Relaxed structures from a DFT study of these cases:
- an O vacancy with added Cl near the interface of amorphous SiO2 on amorphous InGaZnO4 (model 2)
- an O vacancy near the interface of amorphous SiO2 on amorphous InGaZnO4 (model 2)

They can include metastable forms and reference structures, such as a clean host or a free molecule. Learned potentials proposed many of the starting structures, and made any amorphous part.

A periodic cell (ClGa20In20O149Si35Zn20, charge +1), relaxed in r2SCAN:
245
Lattice="11 0 0 0 11 0 0 0 26.7144" pbc="T T T"
O 6.855 1.192 0.005
In 8.219 5.441 0.044
O 1.43 6.888 0.019
In 0.003 9.288 0.002
O 3.547 9.069 0.118
Zn 8.842 0.991 0.211
Zn 10.519 3.261 0.547
O 7.123 3.697 0.51
O 6.751 6.791 0.708
Zn 5.678 10.97 0.789
O 6.652 9.335 0.935
O 9.585 10.442 1.081
Ga 2.503 10.525 1.128
Zn 2.828 7.616 1.301
Cl 9.82 7.575 1.366
Zn 0.46 5.927 1.461
O 9.344 2.242 1.701
Zn 2.243 2.585 1.659
O 4.052 6.226 1.738
O 1.417 9.134 1.743
O 4.156 0.039 1.823
O 0.791 4.036 1.876
O 8.931 5.143 2.039
O 1.523 0.863 2.078
Zn 10.466 0.764 2.495
In 8.165 9.45 2.466
In 5.822 6.667 2.613
In 7.866 3.392 2.675
O 3.363 3.345 2.943
O 1.529 6.738 2.907
In 3.009 5.323 3.375
O 6.527 2.044 3.454
O 7.502 7.681 3.467
Ga 4.545 10.24 3.501
Ga 1.51 8.497 3.62
O 8.885 10.978 3.616
O 6.809 5.111 3.705
O 3.451 8.766 3.664
O 6.374 10.217 3.734
Ga 8.652 5.979 3.761
In 0.156 3.694 3.878
Zn 4.71 2.436 3.971
Zn 1.886 0.786 4.202
O 0.186 1.693 4.226
O 9.214 4.069 4.418
O 3.822 0.639 4.466
O 4.524 6.376 4.457
Ga 7.275 0.754 4.574
O 10.01 6.814 4.603
O 0.858 10.003 4.556
O 1.6 4.684 5.103
Zn 10.063 0.173 5.194
Zn 6.888 8.646 5.205
Ga 5.782 5.188 5.355
O 4.52 3.754 5.479
O 1.754 7.792 5.512
Ga 3.684 7.804 5.467
O 8.623 1.415 5.73
O 5.011 9.092 5.915
O 8.296 9.616 6.119
Ga 2.788 3.649 6.181
In 0.19 6.381 6.218
O 6.631 6.78 6.196
O 6.16 0.993 6.257
O 2.424 1.823 6.326
O 7.032 4.252 6.448
Ga 1.071 9.499 6.429
In 4.241 0.165 6.526
In 9.066 3.312 6.471
O 0.017 0.017 6.903
O 3.924 6.759 7.031
O 9.529 5.314 7.233
O 2.681 9.886 7.234
Zn 6.211 2.705 7.344
Zn 7.888 0.434 7.364
Ga 0.921 1.514 7.433
O 10.956 3.074 7.41
Ga 7.723 5.832 7.378
Zn 5.52 7.796 7.509
O 10.866 8.362 7.459
Ga 9.038 8.867 7.599
O 2.849 4.163 7.924
O 8.065 2.315 8.179
O 1.06 6.118 8.21
Ga 2.967 6.012 8.383
O 8.2 7.44 8.398
O 4.407 0.652 8.593
Zn 0.05 4.499 8.764
O 8.382 10.158 8.807
Zn 3.345 2.537 8.891
O 5.405 3.08 9.037
O 1.678 1.448 9.106
O 7.189 5.267 9.109
O 5.411 8.801 9.053
In 3.517 9.75 9.172
Ga 0.658 7.858 9.251
O 2.57 7.778 9.55
O 4.188 5.806 9.806
Ga 8.728 6.189 9.844
Ga 8.601 2.724 9.873
Ga 5.649 4.668 9.95
O 0.511 9.615 10.041
Zn 9.826 10.592 10.068
O 9.969 1.528 10.178
O 9.492 4.402 10.199
O 10.335 7.097 10.257
In 7.022 8.946 10.324
In 5.253 1.346 10.463
Ga 0.7 2.004 10.537
O 1.039 3.84 10.806
O 3.679 2.662 10.864
O 7.345 2.163 11.13
Ga 3.713 7.107 11.139
O 3.499 10.624 11.064
O 7.889 7.133 11.204
O 6.094 10.634 11.325
O 8.724 9.748 11.544
Ga 2.727 3.94 11.668
O 5.886 4.755 11.78
In 1.577 10.138 11.755
Zn 10.577 4.686 11.943
O 5.321 7.888 11.863
O 0.923 1.124 12.116
O 2.99 5.707 12.234
In 9.663 7.962 12.276
O 2.721 8.289 12.277
In 7.623 0.403 12.472
Zn 6.915 3.402 12.693
In 6.696 6.425 12.79
In 4.407 9.662 12.764
O 10.789 6.316 12.866
Zn 1.478 7.061 13.169
O 0.318 9.08 13.305
O 2.578 3.443 13.435
O 6.181 1.844 13.498
O 8.086 4.749 13.528
O 10.344 3.472 13.609
O 2.459 10.501 13.807
O 9.009 0.743 13.852
In 0.953 2.115 13.914
O 8.171 7.591 13.85
O 5.631 10.478 14.196
In 3.482 5.09 14.264
O 5.289 6.239 14.421
Si 1.154 9.867 14.493
Si 9.177 4.108 14.574
Si 5.623 0.993 14.771
O 0.187 0.084 15.006
O 2.184 6.518 15.065
Si 9.544 0 15.15
O 4.164 1.533 15.238
O 8.978 9.515 15.341
O 8.299 3.039 15.426
Si 8.181 8.125 15.377
O 4.038 8.252 15.63
O 9.859 5.028 15.742
Si 5.311 7.252 15.725
O 1.653 2.479 15.755
O 6.617 8.158 15.828
O 1.447 8.926 15.765
Si 2.53 7.772 16.05
O 6.613 1.153 16.059
Si 3.181 2.418 16.145
O 3.894 3.991 16.152
O 9.211 0.807 16.501
Si 7.999 1.869 16.494
O 8.899 7.26 16.518
O 5.1 6.231 16.967
Si 9.412 5.844 17.072
Si 4.66 4.75 17.427
O 2.546 7.484 17.625
O 3.203 1.955 17.682
O 5.926 3.893 17.857
O 8.238 5.088 17.893
O 7.995 2.438 18.003
O 10.583 6.144 18.148
O 0.776 0.77 18.382
Si 7.413 3.847 18.503
O 3.64 4.826 18.651
Si 2.041 1.761 18.78
Si 2.575 7.904 19.185
O 9.887 9.748 19.208
O 1.407 3.17 19.257
O 2.978 9.447 19.425
Si 10.86 0.038 19.517
Si 10.866 6.529 19.701
O 1.132 7.521 19.78
O 2.896 1.066 19.976
O 3.646 7.04 20.015
O 7.384 3.878 20.113
Si 3.799 5.448 20.146
O 9.905 1.116 20.289
O 9.69 7.401 20.416
O 0.13 5.135 20.506
Si 9.296 8.966 20.547
Si 2.545 10.583 20.505
Si 1.266 3.983 20.647
O 0.947 10.507 20.611
O 5.261 5.246 20.73
O 7.7 9.007 20.895
O 2.661 4.725 21.032
Si 6.5 4.445 21.343
Si 9.352 0.572 21.72
O 7.729 0.502 21.814
O 0.974 2.868 21.786
O 9.797 9.966 21.787
O 3.17 10.411 21.96
Si 7.229 9.966 22.144
O 5.874 3.229 22.207
O 7.364 5.463 22.226
O 5.641 9.773 22.24
O 9.975 1.51 22.878
Si 4.413 10.525 22.953
Si 0.408 2.223 23.135
O 4.92 1.017 23.284
O 9.61 4.96 23.441
O 8.835 7.384 23.387
Si 5.302 2.551 23.53
Si 8.257 5.868 23.5
O 7.824 9.712 23.646
O 1.313 1.138 23.962
O 3.91 3.216 24.105
O 0.415 3.389 24.253
O 3.935 9.857 24.341
O 0.948 5.917 24.361
Si 8.847 8.676 24.362
Si 10.763 4.824 24.531
O 6.426 2.748 24.697
O 3.169 7.321 24.825
O 10.29 9.213 24.812
O 7.49 5.62 24.874
Si 2.126 6.241 25.421
O 5.566 8.192 25.444
Si 4.008 8.612 25.352
Si 1.123 1.202 25.578
Si 3.432 3.361 25.635
O 8.151 8.252 25.784
O 2.866 4.847 25.872
O 10.66 1.627 26.129
O 10.211 4.823 26.091
O 2.25 2.316 26.189
O 1.535 10.763 26.215
Si 6.279 2.683 26.309
Si 6.738 8.14 26.528
O 4.672 2.9 26.606

A periodic cell (ClGa20In20O149Si35Zn20, charge +2, net moment 1 μB), relaxed in r2SCAN:
245
Lattice="11 0 0 0 11 0 0 0 26.7144" pbc="T T T"
In 8.253 5.482 0.004
O 6.859 1.283 0.062
O 3.545 9.093 0.116
Zn 8.919 1.044 0.194
O 7.149 3.76 0.542
Zn 10.601 3.397 0.612
O 6.771 6.8 0.715
Zn 5.705 10.978 0.726
O 6.66 9.34 0.936
O 9.657 10.467 1.049
Ga 2.545 10.557 1.13
Zn 2.699 7.573 1.208
Cl 9.773 7.65 1.318
O 9.421 2.276 1.718
Zn 2.253 2.63 1.682
O 4.016 6.266 1.7
O 4.209 0.06 1.818
O 1.448 9.206 1.791
O 1.586 0.898 2.138
O 0.807 4.116 2.07
O 8.984 5.167 2.063
Zn 10.533 0.742 2.441
Zn 10.932 5.974 2.377
In 8.211 9.435 2.411
In 7.879 3.348 2.63
In 5.787 6.665 2.583
O 1.575 6.827 2.894
O 3.4 3.336 2.99
In 2.952 5.308 3.272
O 6.558 2.019 3.487
O 7.516 7.638 3.481
Ga 4.59 10.253 3.467
Ga 1.6 8.571 3.61
O 8.914 10.957 3.61
O 6.765 5.07 3.671
O 3.51 8.785 3.732
Ga 8.525 5.92 3.794
O 6.411 10.173 3.756
Zn 4.743 2.414 3.987
In 0.116 3.574 3.994
Zn 1.925 0.792 4.236
O 0.168 1.586 4.28
O 10.191 6.476 4.339
O 9.13 3.943 4.422
O 4.489 6.306 4.438
O 3.869 0.616 4.491
Ga 7.305 0.709 4.567
O 0.862 9.986 4.605
O 1.591 4.658 5.13
Zn 10.075 0.055 5.19
Zn 6.899 8.627 5.192
Ga 5.757 5.156 5.346
O 1.775 7.769 5.527
Ga 3.71 7.754 5.464
O 4.574 3.662 5.58
O 8.661 1.303 5.783
O 5.045 9.036 5.965
O 8.387 9.516 6.067
Ga 2.799 3.622 6.174
In 0.25 6.317 6.169
O 6.644 6.744 6.165
O 6.2 0.942 6.266
O 2.389 1.803 6.292
O 7.035 4.23 6.436
In 4.287 0.082 6.522
In 9.03 3.272 6.474
Ga 1.093 9.453 6.458
O 0.008 10.967 6.926
O 3.953 6.691 7.026
O 9.538 5.322 7.115
Zn 6.136 2.7 7.271
O 2.696 9.866 7.254
Zn 7.878 0.398 7.398
Ga 0.903 1.488 7.409
O 10.91 3.035 7.425
Ga 7.736 5.807 7.356
O 10.878 8.303 7.449
Zn 5.539 7.746 7.517
Ga 9.055 8.823 7.602
O 2.827 4.114 7.934
O 7.987 2.297 8.176
O 1.071 6.076 8.208
Ga 2.976 5.974 8.382
O 8.207 7.398 8.395
O 4.421 0.637 8.588
Zn 0.107 4.449 8.779
O 8.375 10.116 8.791
Zn 3.361 2.485 8.87
O 5.388 3.068 9.008
O 1.687 1.437 9.079
O 7.203 5.222 9.087
O 5.415 8.769 9.051
Ga 0.666 7.815 9.247
In 3.528 9.718 9.183
O 2.576 7.746 9.545
O 4.19 5.772 9.808
Ga 8.728 6.151 9.844
Ga 8.59 2.694 9.864
Ga 5.662 4.655 9.945
O 0.5 9.579 10.031
O 9.969 1.497 10.115
Zn 9.811 10.558 10.069
O 9.495 4.365 10.18
O 10.336 7.062 10.254
In 7.004 8.902 10.347
In 5.272 1.311 10.469
Ga 0.693 1.972 10.513
O 3.703 2.655 10.829
O 1.042 3.812 10.774
O 7.335 2.123 11.117
Ga 3.719 7.08 11.142
O 3.497 10.608 11.062
O 7.891 7.094 11.201
O 6.085 10.597 11.326
O 8.709 9.722 11.538
Ga 2.729 3.93 11.642
In 1.57 10.112 11.742
O 5.907 4.725 11.765
Zn 10.566 4.627 11.943
O 5.327 7.867 11.859
O 0.91 1.1 12.091
O 2.99 5.684 12.232
In 9.658 7.947 12.272
O 2.724 8.268 12.269
In 7.584 0.353 12.512
Zn 6.935 3.376 12.691
O 10.821 6.294 12.801
In 6.704 6.391 12.798
In 4.394 9.636 12.783
Zn 1.495 7.046 13.191
O 0.319 9.047 13.29
O 2.594 3.399 13.395
O 6.158 1.843 13.49
O 8.112 4.723 13.506
O 10.364 3.461 13.613
O 9.012 0.736 13.834
O 8.194 7.555 13.841
O 2.448 10.485 13.788
In 0.965 2.079 13.903
O 5.655 10.478 14.17
In 3.474 5.046 14.271
O 5.282 6.206 14.398
Si 1.145 9.846 14.482
Si 9.188 4.094 14.581
Si 5.617 0.99 14.773
O 0.182 0.07 14.984
O 2.181 6.493 15.062
Si 9.536 10.992 15.139
O 4.151 1.497 15.245
O 8.972 9.503 15.306
O 8.308 3.025 15.422
Si 8.18 8.108 15.365
O 4.033 8.231 15.582
O 1.662 2.489 15.731
O 9.856 5.035 15.736
Si 5.307 7.23 15.697
O 1.44 8.9 15.743
O 6.607 8.146 15.775
O 6.613 1.152 16.049
Si 2.533 7.758 16.044
O 3.908 3.966 16.145
Si 3.181 2.4 16.156
O 9.206 0.793 16.49
Si 7.999 1.863 16.501
O 8.88 7.252 16.519
O 5.103 6.217 16.941
Si 9.404 5.84 17.08
Si 4.662 4.742 17.427
O 2.568 7.509 17.619
O 3.184 1.948 17.689
O 5.923 3.886 17.87
O 8.235 5.07 17.889
O 7.991 2.429 18.006
O 10.57 6.155 18.152
O 0.76 0.785 18.387
Si 7.41 3.837 18.52
O 3.622 4.844 18.628
Si 2.023 1.771 18.797
Si 2.574 7.927 19.187
O 9.854 9.781 19.217
O 1.4 3.19 19.253
O 2.988 9.464 19.44
Si 10.848 0.052 19.527
Si 10.856 6.555 19.706
O 1.119 7.552 19.755
O 2.876 1.08 19.994
O 3.635 7.051 20.011
O 7.387 3.871 20.129
Si 3.796 5.461 20.128
O 9.925 1.143 20.316
O 9.677 7.429 20.415
O 0.139 5.164 20.51
Si 2.534 10.592 20.523
Si 1.268 4.003 20.646
Si 9.275 8.994 20.56
O 0.937 10.494 20.604
O 5.274 5.261 20.668
O 7.679 9.056 20.909
O 2.672 4.733 21.023
Si 6.498 4.483 21.339
Si 9.38 0.597 21.75
O 7.757 0.558 21.847
O 0.987 2.884 21.782
O 9.793 9.982 21.804
O 3.13 10.435 21.994
Si 7.216 10.032 22.149
O 5.85 3.314 22.248
O 7.354 5.529 22.196
O 5.622 9.922 22.226
O 10.025 1.514 22.912
Si 4.383 10.624 22.968
Si 0.443 2.261 23.15
O 4.798 1.145 23.299
O 9.574 4.965 23.429
O 8.85 7.413 23.388
Si 8.244 5.905 23.482
Si 5.247 2.658 23.567
O 7.78 9.728 23.653
O 1.368 1.213 24.009
O 3.894 3.388 24.165
O 0.443 3.453 24.238
O 0.888 5.996 24.309
Si 8.836 8.715 24.351
O 3.983 9.942 24.375
Si 10.743 4.865 24.508
O 6.384 2.789 24.734
O 3.17 7.393 24.742
O 10.258 9.301 24.795
O 7.464 5.658 24.855
Si 4.008 8.657 25.337
Si 2.038 6.409 25.365
O 5.556 8.2 25.453
Si 1.16 1.299 25.619
Si 3.406 3.547 25.691
O 8.148 8.26 25.774
O 2.753 5.009 25.922
O 10.19 4.84 26.065
O 10.707 1.743 26.173
O 2.266 2.438 26.252
Si 6.26 2.767 26.345
O 1.564 10.852 26.252
Si 6.738 8.143 26.517
O 1.322 7.231 26.562
In 0.129 9.219 26.632
O 4.668 3.094 26.656

A periodic cell (ClGa20In20O149Si35Zn20, charge +3), relaxed in r2SCAN:
245
Lattice="11 0 0 0 11 0 0 0 26.7144" pbc="T T T"
O 6.869 1.292 0.07
O 3.542 9.085 0.125
Zn 8.924 1.058 0.19
O 7.155 3.767 0.545
Zn 10.61 3.403 0.608
O 6.774 6.802 0.718
Zn 5.712 10.984 0.716
O 6.66 9.342 0.942
O 9.661 10.479 1.062
Ga 2.553 10.559 1.134
Zn 2.697 7.576 1.212
Cl 9.777 7.667 1.325
O 9.435 2.281 1.727
Zn 2.264 2.625 1.67
O 4.01 6.263 1.696
O 4.218 0.06 1.819
O 1.453 9.21 1.798
O 0.823 4.12 2.072
O 8.995 5.174 2.06
O 1.593 0.896 2.158
Zn 10.535 0.74 2.45
Zn 10.933 5.974 2.369
In 8.206 9.427 2.414
In 7.883 3.351 2.621
In 5.787 6.654 2.575
O 1.579 6.832 2.882
O 3.401 3.324 2.994
In 2.944 5.297 3.262
O 6.568 2.02 3.491
O 7.514 7.633 3.482
Ga 4.6 10.248 3.464
Ga 1.604 8.573 3.615
O 8.943 10.949 3.61
O 6.771 5.066 3.665
O 3.516 8.781 3.732
Ga 8.53 5.921 3.789
O 6.425 10.173 3.763
Zn 4.749 2.406 3.983
In 0.115 3.565 3.984
Zn 1.933 0.805 4.265
O 0.158 1.574 4.277
O 10.197 6.477 4.337
O 9.133 3.939 4.419
O 4.488 6.291 4.433
O 3.883 0.606 4.498
Ga 7.304 0.711 4.57
O 0.861 9.985 4.616
O 1.592 4.657 5.118
Zn 10.069 0.02 5.205
Zn 6.91 8.615 5.192
Ga 5.762 5.15 5.337
Ga 3.718 7.741 5.457
O 1.782 7.766 5.523
O 4.585 3.649 5.588
O 8.666 1.282 5.788
O 5.055 9.024 5.962
O 8.423 9.495 6.044
Ga 2.802 3.622 6.159
In 0.253 6.311 6.165
O 6.646 6.741 6.164
O 6.209 0.938 6.272
O 2.367 1.806 6.253
O 7.042 4.23 6.43
In 4.308 0.059 6.525
In 9.027 3.269 6.464
Ga 1.105 9.443 6.463
O 0.014 10.967 6.923
O 3.953 6.685 7.025
O 9.543 5.318 7.114
Zn 6.125 2.709 7.26
O 2.703 9.867 7.256
Zn 7.878 0.41 7.415
Ga 0.902 1.499 7.396
O 10.9 3.034 7.42
Ga 7.742 5.806 7.352
Zn 5.539 7.734 7.519
O 10.889 8.304 7.454
Ga 9.065 8.819 7.601
O 2.82 4.104 7.922
O 7.972 2.304 8.173
O 1.07 6.071 8.206
Ga 2.972 5.968 8.38
O 8.217 7.394 8.394
O 4.422 0.64 8.591
Zn 0.088 4.453 8.771
O 8.376 10.115 8.78
Zn 3.375 2.49 8.869
O 5.367 3.075 8.996
O 5.418 8.776 9.039
O 1.7 1.451 9.062
O 7.195 5.224 9.081
In 3.527 9.713 9.189
Ga 0.669 7.814 9.251
O 2.574 7.744 9.545
O 4.178 5.764 9.81
Ga 8.72 6.146 9.849
Ga 8.587 2.689 9.864
Ga 5.659 4.66 9.944
O 0.492 9.578 10.034
O 9.975 1.497 10.087
Zn 9.802 10.559 10.073
O 9.489 4.362 10.178
O 10.334 7.059 10.257
In 6.991 8.895 10.357
In 5.275 1.309 10.479
Ga 0.696 1.972 10.501
O 3.699 2.652 10.829
O 1.041 3.809 10.77
O 7.329 2.116 11.11
Ga 3.716 7.072 11.147
O 3.491 10.6 11.066
O 7.887 7.092 11.203
O 6.077 10.592 11.327
O 8.699 9.723 11.534
Ga 2.725 3.931 11.643
In 1.563 10.109 11.744
O 5.907 4.721 11.76
Zn 10.558 4.606 11.942
O 5.325 7.865 11.854
O 0.904 1.098 12.079
O 2.985 5.681 12.24
In 9.648 7.957 12.278
O 2.722 8.264 12.269
In 7.561 0.341 12.535
Zn 6.939 3.374 12.69
O 10.836 6.298 12.752
In 6.704 6.384 12.804
In 4.388 9.63 12.797
Zn 1.495 7.052 13.204
O 0.322 9.03 13.295
O 2.599 3.388 13.393
O 6.144 1.85 13.484
O 8.121 4.721 13.489
O 10.372 3.468 13.613
O 9.017 0.747 13.818
O 8.202 7.544 13.842
O 2.444 10.483 13.783
In 0.96 2.069 13.896
O 5.668 10.487 14.16
In 3.47 5.04 14.283
O 5.278 6.202 14.394
Si 1.144 9.845 14.486
Si 9.189 4.098 14.579
Si 5.614 0.998 14.775
O 0.179 0.073 14.971
Si 9.531 0 15.129
O 2.174 6.499 15.058
O 4.144 1.49 15.246
O 8.959 9.513 15.279
O 8.308 3.029 15.414
Si 8.182 8.111 15.364
O 4.032 8.229 15.571
O 1.663 2.505 15.717
O 9.85 5.052 15.725
Si 5.305 7.226 15.695
O 1.441 8.905 15.748
O 6.607 8.14 15.765
O 6.613 1.163 16.045
Si 2.534 7.761 16.049
O 3.907 3.963 16.147
Si 3.181 2.4 16.158
O 9.204 0.798 16.48
Si 8 1.871 16.5
O 8.895 7.272 16.52
O 5.097 6.215 16.936
Si 9.401 5.85 17.079
Si 4.66 4.742 17.433
O 2.575 7.512 17.621
O 3.165 1.94 17.686
O 5.92 3.882 17.87
O 8.22 5.082 17.869
O 7.998 2.44 18.002
O 10.564 6.148 18.156
O 0.748 0.785 18.391
Si 7.409 3.846 18.517
O 3.618 4.845 18.631
Si 2.011 1.77 18.804
Si 2.57 7.928 19.192
O 9.845 9.782 19.223
O 1.392 3.191 19.256
O 2.981 9.466 19.45
Si 10.838 0.054 19.533
Si 10.851 6.554 19.709
O 1.111 7.556 19.749
O 2.868 1.08 19.997
O 3.628 7.05 20.016
O 7.392 3.884 20.125
Si 3.792 5.46 20.133
O 9.915 1.145 20.323
O 9.671 7.428 20.418
O 0.137 5.167 20.517
Si 2.528 10.594 20.531
Si 9.269 8.992 20.564
O 0.928 10.5 20.611
Si 1.265 4.005 20.65
O 5.272 5.262 20.669
O 7.675 9.055 20.921
O 2.671 4.729 21.028
Si 6.5 4.489 21.337
Si 9.374 0.599 21.757
O 0.983 2.885 21.786
O 9.789 9.98 21.81
O 7.752 0.557 21.858
O 3.122 10.443 22.004
O 7.356 5.54 22.192
O 5.614 9.921 22.237
Si 7.206 10.034 22.155
O 5.861 3.319 22.25
O 10.024 1.51 22.922
Si 4.377 10.631 22.975
Si 0.441 2.26 23.153
O 4.8 1.15 23.306
O 9.572 4.965 23.433
O 8.86 7.417 23.396
Si 8.245 5.91 23.477
Si 5.252 2.663 23.566
O 7.773 9.727 23.66
O 1.37 1.213 24.014
O 3.9 3.396 24.168
O 0.441 3.45 24.246
O 0.887 5.997 24.311
Si 8.831 8.719 24.354
O 3.978 9.952 24.389
Si 10.744 4.864 24.508
O 6.388 2.794 24.737
O 3.17 7.396 24.746
O 10.251 9.318 24.805
O 7.46 5.667 24.851
Si 4.007 8.659 25.338
Si 2.038 6.409 25.364
O 5.556 8.205 25.459
Si 1.165 1.302 25.621
Si 3.411 3.553 25.692
O 8.151 8.262 25.782
O 2.752 5.012 25.929
O 10.193 4.845 26.069
O 10.713 1.744 26.184
O 2.272 2.439 26.259
Si 6.263 2.773 26.345
O 1.566 10.856 26.264
Si 6.738 8.145 26.519
O 1.321 7.235 26.564
In 0.144 9.214 26.627
O 4.672 3.101 26.662
In 8.256 5.486 26.708

A periodic cell (ClGa20In20O149Si35Zn20, net moment 1 μB), relaxed in r2SCAN:
245
Lattice="11 0 0 0 11 0 0 0 26.7144" pbc="T T T"
O 6.865 1.275 0.016
In 8.259 5.486 0.024
O 3.54 9.079 0.095
Zn 8.925 1.025 0.187
O 7.151 3.758 0.515
Zn 10.597 3.385 0.619
O 6.764 6.809 0.701
Zn 5.73 0.012 0.781
O 6.67 9.356 0.915
O 9.671 10.445 1.01
Ga 2.541 10.552 1.122
Zn 2.693 7.561 1.214
Cl 9.78 7.613 1.272
O 9.399 2.261 1.69
Zn 2.218 2.629 1.725
O 4.017 6.263 1.694
O 4.202 0.045 1.814
O 1.452 9.192 1.772
O 1.567 0.885 2.105
O 0.787 4.098 2.066
O 8.969 5.157 2.059
Zn 10.925 5.961 2.42
In 8.221 9.417 2.407
Zn 10.504 0.731 2.457
In 7.874 3.34 2.636
In 5.779 6.676 2.592
O 3.449 3.354 2.926
O 1.577 6.822 2.886
In 2.964 5.306 3.293
O 6.542 1.989 3.436
O 7.521 7.631 3.471
Ga 4.585 10.246 3.478
Ga 1.609 8.563 3.613
O 8.906 10.944 3.575
O 6.749 5.062 3.666
O 3.517 8.77 3.714
O 6.405 10.168 3.748
Ga 8.514 5.906 3.809
Zn 4.739 2.412 3.978
In 0.117 3.576 4.03
Zn 1.909 0.766 4.232
O 0.168 1.58 4.261
O 10.183 6.488 4.336
O 9.113 3.961 4.417
O 4.494 6.315 4.446
O 3.852 0.621 4.474
Ga 7.307 0.711 4.554
O 0.886 9.982 4.593
O 1.616 4.661 5.132
Zn 10.055 0.063 5.2
Zn 6.897 8.635 5.186
Ga 5.754 5.151 5.353
O 1.784 7.765 5.524
Ga 3.713 7.758 5.477
O 4.562 3.665 5.551
O 8.637 1.336 5.746
O 5.043 9.041 5.963
O 8.387 9.526 6.059
Ga 2.807 3.61 6.188
In 0.258 6.318 6.168
O 6.656 6.746 6.162
O 6.18 0.947 6.262
O 2.4 1.788 6.314
In 4.266 0.111 6.523
In 9.027 3.261 6.476
O 7.023 4.231 6.454
Ga 1.092 9.46 6.453
O 0.011 10.956 6.942
O 3.965 6.695 7.04
O 9.543 5.316 7.139
O 2.701 9.85 7.249
Zn 6.159 2.685 7.313
Zn 7.877 0.414 7.372
Ga 0.905 1.473 7.427
O 10.929 3.034 7.407
Ga 7.734 5.805 7.364
O 10.882 8.297 7.446
Zn 5.552 7.757 7.515
Ga 9.063 8.829 7.588
O 2.841 4.114 7.94
O 8.041 2.294 8.183
O 1.081 6.082 8.222
Ga 2.987 5.963 8.389
O 8.207 7.412 8.394
O 4.416 0.626 8.595
Zn 0.072 4.466 8.74
O 8.386 10.126 8.783
Zn 3.346 2.488 8.896
O 5.411 3.055 9.043
O 1.668 1.419 9.105
O 7.206 5.239 9.106
O 5.422 8.756 9.068
Ga 0.675 7.812 9.244
In 3.535 9.718 9.178
O 2.588 7.746 9.563
O 4.196 5.767 9.822
Ga 8.736 6.17 9.841
Ga 8.607 2.712 9.861
Ga 5.665 4.641 9.949
O 0.524 9.578 10.031
Zn 9.848 10.566 10.027
O 9.965 1.503 10.179
O 9.51 4.384 10.182
O 10.345 7.074 10.262
In 7.04 8.931 10.318
In 5.269 1.324 10.459
Ga 0.698 1.982 10.536
O 1.046 3.813 10.821
O 3.678 2.621 10.873
O 7.363 2.155 11.136
Ga 3.716 7.089 11.138
O 3.511 10.6 11.069
O 7.899 7.114 11.205
O 6.113 10.614 11.336
O 8.749 9.736 11.526
Ga 2.743 3.918 11.663
In 1.584 10.116 11.746
O 5.897 4.734 11.785
Zn 10.591 4.674 11.935
O 5.323 7.864 11.875
O 0.916 1.098 12.117
O 2.989 5.689 12.236
In 9.676 7.947 12.265
O 2.725 8.271 12.291
In 7.665 0.399 12.445
Zn 6.921 3.383 12.7
In 6.704 6.41 12.787
In 4.42 9.647 12.764
O 10.792 6.298 12.877
Zn 1.482 7.043 13.168
O 0.317 9.07 13.306
O 2.597 3.424 13.437
O 6.205 1.815 13.504
O 8.089 4.733 13.546
O 10.352 3.456 13.618
O 8.178 7.586 13.848
O 2.458 10.498 13.809
O 9.008 0.725 13.872
In 0.97 2.099 13.907
O 5.615 10.453 14.221
In 3.492 5.081 14.256
O 5.299 6.228 14.425
Si 1.156 9.857 14.49
Si 9.186 4.091 14.583
Si 5.634 0.972 14.773
O 0.192 0.071 15.02
O 2.19 6.499 15.077
O 4.179 1.53 15.241
Si 9.55 10.985 15.165
O 8.31 3.026 15.443
Si 8.184 8.113 15.374
O 8.992 9.498 15.363
O 4.042 8.24 15.632
Si 5.318 7.245 15.722
O 1.663 2.469 15.753
O 9.869 5.01 15.755
O 6.62 8.157 15.824
O 1.449 8.912 15.76
Si 2.534 7.762 16.049
O 6.619 1.135 16.067
Si 3.193 2.414 16.142
O 3.907 3.987 16.149
O 9.216 0.792 16.517
Si 8.002 1.853 16.505
O 8.883 7.235 16.519
O 5.12 6.227 16.969
Si 9.411 5.829 17.078
Si 4.665 4.749 17.425
O 2.55 7.496 17.629
O 3.211 1.96 17.682
O 5.923 3.888 17.876
O 8.246 5.066 17.905
O 7.985 2.421 18.016
O 10.577 6.151 18.154
O 0.776 0.785 18.372
Si 7.411 3.833 18.518
O 3.627 4.846 18.633
Si 2.04 1.775 18.773
O 1.409 3.19 19.238
Si 2.569 7.923 19.187
O 9.873 9.773 19.199
O 2.986 9.462 19.432
Si 10.858 0.054 19.506
Si 10.86 6.549 19.704
O 1.119 7.551 19.773
O 2.887 1.081 19.976
O 3.631 7.053 20.02
O 7.385 3.868 20.129
Si 3.799 5.462 20.129
O 9.924 1.141 20.287
O 9.677 7.426 20.407
O 0.144 5.156 20.507
Si 9.283 8.993 20.543
Si 2.54 10.598 20.509
Si 1.274 3.994 20.637
O 0.942 10.506 20.593
O 5.277 5.272 20.672
O 7.686 9.059 20.884
O 2.675 4.728 21.021
Si 6.494 4.476 21.339
Si 9.38 0.599 21.724
O 7.758 0.557 21.812
O 0.993 2.862 21.757
O 9.799 9.986 21.779
O 3.141 10.436 21.975
Si 7.222 10.031 22.131
O 5.833 3.298 22.222
O 7.349 5.513 22.203
O 5.629 9.913 22.203
O 10.02 1.52 22.882
Si 4.391 10.612 22.958
Si 0.445 2.254 23.136
O 4.814 1.13 23.284
O 9.586 4.979 23.408
O 8.827 7.419 23.36
Si 8.247 5.903 23.484
Si 5.246 2.649 23.556
O 7.798 9.74 23.627
O 1.36 1.202 23.985
O 3.89 3.373 24.141
O 0.448 3.458 24.201
O 0.897 5.99 24.291
Si 8.84 8.713 24.339
O 3.981 9.921 24.349
Si 10.748 4.864 24.499
O 6.395 2.795 24.703
O 3.183 7.38 24.714
O 10.273 9.273 24.767
O 7.482 5.653 24.858
Si 4.01 8.644 25.329
Si 2.05 6.402 25.351
O 5.563 8.199 25.431
Si 1.163 1.29 25.606
Si 3.406 3.53 25.675
O 8.14 8.271 25.751
O 2.766 4.999 25.892
O 10.188 4.824 26.044
O 10.707 1.743 26.137
O 2.268 2.426 26.214
O 1.574 10.842 26.222
Si 6.271 2.763 26.32
O 1.336 7.226 26.538
Si 6.735 8.154 26.511
O 4.677 3.079 26.619
In 0.131 9.218 26.627
